Relaxed structures: Sc5Sb4Te

Films of Sc5Sb4Te with (001) faces were cut to different thicknesses. Each has the bulk's composition, and bare surfaces. The in-plane lattice was held at the bulk's, and all atoms relaxed.

The (001) surface of Sc5Sb4Te (I4/m), 5.8 Å film, relaxed in r2SCAN (VASP):
20
Lattice="9.3117 0 0 0 9.3117 0 0 0 15.9057" pbc="T T F"
Te 0 0 6.281
Sb 5.61 1.874 6.269
Sb 1.874 3.702 6.269
Sb 7.438 5.61 6.269
Sb 3.702 7.438 6.269
Sc 2.862 0.949 6.728
Sc 8.362 2.862 6.728
Sc 4.656 4.656 6.701
Sc 0.949 6.449 6.728
Sc 6.449 8.362 6.728
Sc 0 0 9.205
Sc 5.605 1.793 9.178
Sc 1.793 3.707 9.178
Sc 7.518 5.605 9.178
Sc 3.707 7.518 9.178
Sb 2.782 0.954 9.637
Sb 8.358 2.782 9.637
Te 4.656 4.656 9.624
Sb 0.954 6.53 9.637
Sb 6.53 8.358 9.637

The (001) surface of Sc5Sb4Te (I4/m), 5.8 Å film, relaxed in PBEsol (VASP):
20
Lattice="9.1817 0 0 0 9.1817 0 0 0 15.9057" pbc="T T F"
Te 0 0 6.289
Sb 5.528 1.848 6.266
Sb 1.848 3.654 6.266
Sb 7.334 5.528 6.266
Sb 3.654 7.334 6.266
Sc 4.591 4.591 6.717
Sc 2.811 0.931 6.752
Sc 8.25 2.811 6.752
Sc 0.931 6.37 6.752
Sc 6.37 8.25 6.752
Sc 0 0 9.188
Sc 5.522 1.78 9.154
Sc 1.78 3.66 9.154
Sc 7.402 5.522 9.154
Sc 3.66 7.402 9.154
Sb 2.743 0.937 9.639
Sb 8.244 2.743 9.639
Te 4.591 4.591 9.617
Sb 0.937 6.439 9.639
Sb 6.439 8.244 9.639

The (001) surface of Sc5Sb4Te (I4/m), 8.7 Å film, relaxed in r2SCAN (VASP):
30
Lattice="9.3117 0 0 0 9.3117 0 0 0 18.8114" pbc="T T F"
Te 0 0 6.336
Sb 5.608 1.872 6.335
Sb 1.872 3.704 6.335
Sb 7.439 5.608 6.335
Sb 3.704 7.439 6.335
Sc 2.861 0.946 6.6
Sc 8.366 2.861 6.6
Sc 4.656 4.656 6.561
Sc 0.946 6.451 6.6
Sc 6.451 8.366 6.6
Sc 0 0 9.406
Sb 2.78 0.95 9.406
Sc 5.599 1.814 9.406
Sb 8.362 2.78 9.406
Sc 1.814 3.713 9.406
Te 4.656 4.656 9.406
Sc 7.498 5.599 9.406
Sb 0.95 6.532 9.406
Sc 3.713 7.498 9.406
Sb 6.532 8.362 9.406
Sc 2.861 0.946 12.211
Sc 8.366 2.861 12.211
Sc 0.946 6.451 12.211
Sc 6.451 8.366 12.211
Sc 4.656 4.656 12.251
Te 0 0 12.475
Sb 5.608 1.872 12.477
Sb 1.872 3.704 12.477
Sb 7.439 5.608 12.477
Sb 3.704 7.439 12.477

The (001) surface of Sc5Sb4Te (I4/m), 8.7 Å film, relaxed in PBEsol (VASP):
30
Lattice="9.1817 0 0 0 9.1817 0 0 0 18.8114" pbc="T T F"
Te 0 0 6.376
Sb 5.525 1.846 6.373
Sb 1.846 3.657 6.373
Sb 7.336 5.525 6.373
Sb 3.657 7.336 6.373
Sc 2.806 0.928 6.629
Sc 8.254 2.806 6.629
Sc 4.591 4.591 6.601
Sc 0.928 6.376 6.629
Sc 6.376 8.254 6.629
Sc 0 0 9.406
Sb 2.741 0.935 9.406
Sc 5.516 1.796 9.406
Sb 8.247 2.741 9.406
Sc 1.796 3.665 9.406
Te 4.591 4.591 9.406
Sc 7.386 5.516 9.406
Sb 0.935 6.441 9.406
Sc 3.665 7.386 9.406
Sb 6.441 8.247 9.406
Sc 2.806 0.928 12.183
Sc 8.254 2.806 12.183
Sc 4.591 4.591 12.211
Sc 0.928 6.376 12.183
Sc 6.376 8.254 12.183
Te 0 0 12.435
Sb 5.525 1.846 12.439
Sb 1.846 3.657 12.439
Sb 7.336 5.525 12.439
Sb 3.657 7.336 12.439

The (001) surface of Sc5Sb4Te (I4/m), 11.6 Å film, relaxed in r2SCAN (VASP):
40
Lattice="9.3117 0 0 0 9.3117 0 0 0 21.7171" pbc="T T F"
Te 0 0 6.284
Sb 5.609 1.872 6.284
Sb 1.872 3.702 6.284
Sb 7.44 5.609 6.284
Sb 3.702 7.44 6.284
Sc 2.864 0.948 6.641
Sc 8.364 2.864 6.641
Sc 4.656 4.656 6.588
Sc 0.948 6.447 6.641
Sc 6.447 8.364 6.641
Sc 0 0 9.293
Sc 5.6 1.813 9.307
Sc 1.813 3.712 9.307
Sc 7.499 5.6 9.307
Sc 3.712 7.499 9.307
Te 4.656 4.656 9.443
Sb 2.781 0.948 9.465
Sb 8.364 2.781 9.465
Sb 0.948 6.531 9.465
Sb 6.531 8.364 9.465
Te 0 0 12.275
Sb 5.604 1.875 12.252
Sb 1.875 3.708 12.252
Sb 7.437 5.604 12.252
Sb 3.708 7.437 12.252
Sc 2.843 0.944 12.41
Sc 8.368 2.843 12.41
Sc 4.656 4.656 12.424
Sc 0.944 6.469 12.41
Sc 6.469 8.368 12.41
Sc 0 0 15.129
Sc 5.604 1.792 15.076
Sc 1.792 3.708 15.076
Sc 7.52 5.604 15.076
Sc 3.708 7.52 15.076
Sb 2.784 0.953 15.433
Sb 8.358 2.784 15.433
Te 4.656 4.656 15.433
Sb 0.953 6.528 15.433
Sb 6.528 8.358 15.433

The (001) surface of Sc5Sb4Te (I4/m), 11.6 Å film, relaxed in PBEsol (VASP):
40
Lattice="9.1817 0 0 0 9.1817 0 0 0 21.7171" pbc="T T F"
Te 0 0 6.331
Sb 5.527 1.845 6.329
Sb 1.845 3.655 6.329
Sb 7.336 5.527 6.329
Sb 3.655 7.336 6.329
Sc 2.81 0.93 6.703
Sc 8.252 2.81 6.703
Sc 4.591 4.591 6.657
Sc 0.93 6.371 6.703
Sc 6.371 8.252 6.703
Sc 0 0 9.307
Sc 5.518 1.797 9.311
Sc 1.797 3.664 9.311
Sc 7.385 5.518 9.311
Sc 3.664 7.385 9.311
Sb 2.744 0.933 9.502
Sb 8.249 2.744 9.502
Te 4.591 4.591 9.479
Sb 0.933 6.438 9.502
Sb 6.438 8.249 9.502
Te 0 0 12.238
Sb 5.523 1.847 12.215
Sb 1.847 3.658 12.215
Sb 7.334 5.523 12.215
Sb 3.658 7.334 12.215
Sc 2.794 0.927 12.406
Sc 8.255 2.794 12.406
Sc 4.591 4.591 12.41
Sc 0.927 6.387 12.406
Sc 6.387 8.255 12.406
Sc 5.521 1.781 15.014
Sc 1.781 3.661 15.014
Sc 7.401 5.521 15.014
Sc 3.661 7.401 15.014
Sc 0 0 15.06
Sb 2.745 0.936 15.388
Sb 8.246 2.745 15.388
Te 4.591 4.591 15.386
Sb 0.936 6.436 15.388
Sb 6.436 8.246 15.388
